Relaxed structures: P63/mmc K3P(0001) on Fm-3m KI(110)

5 cells of K3P(0001) on 4 of KI(110), with [1-100] along [1-10]; the film is strained by +1.5% and −0.6% in the plane and +0.4% along its normal. The learned potential PET-MAD placed the film on the substrate, for up to three pairs of terminations. DFT then relaxed up to 6 Å on each side of the interface, with the rest of the substrate held and the rest of the film rigid, and the same atoms of each slab alone.

The interface (32 I, 107 K and 25 P atoms), relaxed in r2SCAN+rVV10:
164
Lattice="-9.9177 0 0 -4.9589 -14.0258 0 0 0 56" pbc="T T F"
I -12.393 -7.013 6.59
I -7.434 -7.013 6.59
I -7.434 0 6.59
I -2.475 0 6.59
K -12.397 -10.523 6.702
K -7.438 -10.523 6.702
K -7.438 -3.51 6.702
K -2.479 -3.51 6.702
K -9.914 -7.011 9.011
K -4.955 -7.011 9.011
K -9.914 0.001 9.011
K -4.955 0.001 9.011
I -9.918 -10.517 9.053
I -4.959 -10.517 9.053
I -9.918 -3.504 9.053
I -4.959 -3.504 9.053
K -12.397 -10.519 11.529
K -7.438 -10.519 11.529
I -7.438 -7.013 11.529
I -2.479 -7.013 11.529
K -7.438 -3.506 11.529
K -2.479 -3.506 11.529
I -7.438 0 11.529
I -2.479 0 11.529
I -9.918 -10.519 14.009
I -4.959 -10.519 14.009
K -9.918 -7.013 14.009
K -4.959 -7.013 14.009
I -9.918 -3.506 14.009
I -4.959 -3.506 14.009
K -4.959 0 14.009
K 0 0 14.009
K -12.397 -10.519 16.488
K -7.438 -10.519 16.488
I -7.438 -7.013 16.488
I -2.479 -7.013 16.488
K -7.438 -3.506 16.488
K -2.479 -3.506 16.488
I -7.438 0 16.488
I -2.479 0 16.488
I -9.918 -10.519 18.968
I -4.959 -10.519 18.968
K -9.918 -7.013 18.968
K -4.959 -7.013 18.968
I -9.918 -3.506 18.968
I -4.959 -3.506 18.968
K -4.959 0 18.968
K 0 0 18.968
I -2.473 -0.048 21.248
I -12.395 -13.944 21.256
K -7.362 -10.665 21.336
K -7.359 -3.329 21.337
K -12.438 -10.428 21.448
K -2.521 -3.563 21.455
I -7.582 -6.989 21.667
I -3.309 -6.994 22.513
I -4.826 -11.664 23.802
I -9.698 -10.2 23.776
I -9.693 -3.753 23.784
I -4.825 -2.294 23.804
K -11.29 -13.08 24.406
K -1.364 -0.866 24.4
K -10.387 -6.974 24.546
K -6.458 -8.845 24.758
K -6.452 -5.11 24.783
K -12.792 -9.629 25.991
K -2.857 -4.289 26.001
K -7.82 -12.203 26.111
K -7.819 -1.74 26.107
K -4.487 -12.555 27.437
K -4.488 -1.37 27.441
P -11.125 -12.596 27.607
K -9.545 -9.665 27.58
P -11.373 -6.964 27.644
K -9.544 -4.261 27.595
P -1.208 -1.331 27.605
P -6.218 -9.787 27.753
P -6.218 -4.135 27.762
K -4.657 -6.961 28.057
K -7.915 -6.964 29.054
K -7.816 -12.608 29.383
K -12.818 -9.851 29.365
K -2.907 -4.07 29.369
K -7.816 -1.308 29.381
K -11.152 -12.571 30.956
K -6.193 -9.766 30.956
K -11.152 -6.961 30.956
K -6.193 -4.156 30.956
K -1.234 -1.35 30.956
P -7.817 -12.569 32.648
K -4.531 -12.57 32.648
P -12.776 -9.764 32.648
K -9.49 -9.765 32.648
P -7.817 -6.959 32.648
K -4.531 -6.96 32.648
K -9.49 -4.155 32.648
P -2.858 -4.154 32.648
P -7.817 -1.349 32.648
K -4.531 -1.35 32.648
K -11.151 -12.57 34.34
K -6.192 -9.765 34.34
K -11.151 -6.96 34.34
K -6.192 -4.155 34.34
K -1.233 -1.35 34.34
K -7.852 -12.572 35.961
K -12.811 -9.766 35.961
K -7.852 -6.961 35.961
K -2.893 -4.156 35.961
K -7.852 -1.351 35.961
P -11.183 -12.571 37.654
K -4.555 -12.571 37.652
K -9.514 -9.766 37.652
P -6.224 -9.766 37.654
P -11.183 -6.96 37.654
K -4.555 -6.961 37.652
K -9.514 -4.156 37.652
P -6.224 -4.155 37.654
K -4.555 -1.351 37.652
P -1.265 -1.35 37.654
K -7.853 -12.571 39.345
K -12.812 -9.766 39.345
K -7.853 -6.961 39.345
K -2.894 -4.156 39.345
K -7.853 -1.351 39.345
K -11.152 -12.571 40.967
K -6.193 -9.766 40.967
K -11.152 -6.961 40.967
K -6.193 -4.156 40.967
K -1.234 -1.35 40.967
P -7.817 -12.569 42.659
K -4.531 -12.57 42.659
P -12.776 -9.764 42.659
K -9.49 -9.765 42.659
P -7.817 -6.959 42.659
K -4.531 -6.96 42.659
K -9.49 -4.155 42.659
P -2.858 -4.154 42.659
P -7.817 -1.349 42.659
K -4.531 -1.35 42.659
K -11.151 -12.57 44.351
K -6.192 -9.765 44.351
K -11.151 -6.96 44.351
K -6.192 -4.155 44.351
K -1.233 -1.35 44.351
K -7.864 -12.574 45.967
K -12.823 -9.769 45.967
K -7.864 -6.964 45.967
K -2.906 -4.159 45.967
K -7.864 -1.354 45.967
P -11.222 -12.581 47.675
K -4.579 -12.573 47.68
K -9.538 -9.768 47.68
P -6.263 -9.776 47.675
P -11.222 -6.971 47.675
K -4.579 -6.963 47.68
K -9.538 -4.158 47.68
P -6.263 -4.166 47.675
K -4.579 -1.353 47.68
P -1.304 -1.361 47.675
K -7.848 -12.569 49.423
K -12.807 -9.764 49.423
K -7.848 -6.959 49.423
K -2.889 -4.154 49.423
K -7.848 -1.349 49.423

The strained slab of P63/mmc K3P(0001) alone (75 K and 25 P atoms), relaxed in r2SCAN+rVV10:
100
Lattice="-9.9177 0 0 -4.9589 -14.0258 0 0 0 38.4" pbc="T T F"
K -7.044 -12.55 7.418
K -7.073 -6.926 7.442
K -3.234 -4.889 7.438
K -8.138 -0.559 7.446
K -13.195 -9.697 7.58
K -9.539 -9.737 8.584
K -9.48 -4.102 8.714
K -4.521 -1.343 8.772
P -6.233 -9.736 9.172
P -6.102 -4.296 9.232
P -1.127 -1.156 9.234
P -11.267 -12.526 9.285
P -11.284 -6.949 9.275
K -4.551 -12.434 10.075
K -4.558 -7.051 10.085
K -8.101 -12.518 10.801
K -8.105 -6.95 10.812
K -2.724 -3.947 10.809
K -7.739 -1.543 10.806
K -12.332 -9.745 10.909
K -11.13 -12.549 12.515
K -6.171 -9.743 12.515
K -11.13 -6.938 12.515
K -6.171 -4.133 12.515
K -1.213 -1.328 12.515
P -7.796 -12.547 14.207
K -4.51 -12.548 14.207
P -12.755 -9.742 14.207
K -9.469 -9.743 14.207
P -7.796 -6.937 14.207
K -4.51 -6.938 14.207
K -9.469 -4.133 14.207
P -2.837 -4.131 14.207
P -7.796 -1.326 14.207
K -4.51 -1.327 14.207
K -11.13 -12.548 15.899
K -6.171 -9.743 15.899
K -11.13 -6.938 15.899
K -6.171 -4.133 15.899
K -1.212 -1.327 15.899
K -7.83 -12.549 17.52
K -12.789 -9.744 17.52
K -7.83 -6.939 17.52
K -2.872 -4.134 17.52
K -7.83 -1.328 17.52
P -11.162 -12.548 19.213
K -4.534 -12.549 19.211
K -9.493 -9.744 19.211
P -6.203 -9.743 19.213
P -11.162 -6.938 19.213
K -4.534 -6.939 19.211
K -9.493 -4.133 19.211
P -6.203 -4.133 19.213
K -4.534 -1.328 19.211
P -1.244 -1.328 19.213
K -7.831 -12.549 20.904
K -12.79 -9.744 20.904
K -7.831 -6.938 20.904
K -2.873 -4.133 20.904
K -7.831 -1.328 20.904
K -11.13 -12.549 22.526
K -6.171 -9.743 22.526
K -11.13 -6.938 22.526
K -6.171 -4.133 22.526
K -1.213 -1.328 22.526
P -7.796 -12.547 24.218
K -4.51 -12.548 24.218
P -12.755 -9.742 24.218
K -9.469 -9.743 24.218
P -7.796 -6.937 24.218
K -4.51 -6.938 24.218
K -9.469 -4.133 24.218
P -2.837 -4.131 24.218
P -7.796 -1.326 24.218
K -4.51 -1.327 24.218
K -11.13 -12.548 25.91
K -6.171 -9.743 25.91
K -11.13 -6.938 25.91
K -6.171 -4.133 25.91
K -1.212 -1.327 25.91
K -7.843 -12.552 27.526
K -12.802 -9.747 27.526
K -7.843 -6.941 27.526
K -2.884 -4.136 27.526
K -7.843 -1.331 27.526
P -11.201 -12.559 29.234
K -4.558 -12.551 29.239
P -6.242 -9.754 29.234
K -9.517 -9.745 29.239
P -11.201 -6.949 29.234
K -4.558 -6.94 29.239
K -9.517 -4.135 29.239
P -6.242 -4.144 29.234
K -4.558 -1.33 29.239
P -1.283 -1.338 29.234
K -7.827 -12.547 30.982
K -12.786 -9.742 30.982
K -7.827 -6.937 30.982
K -2.868 -4.131 30.982
K -7.827 -1.326 30.982
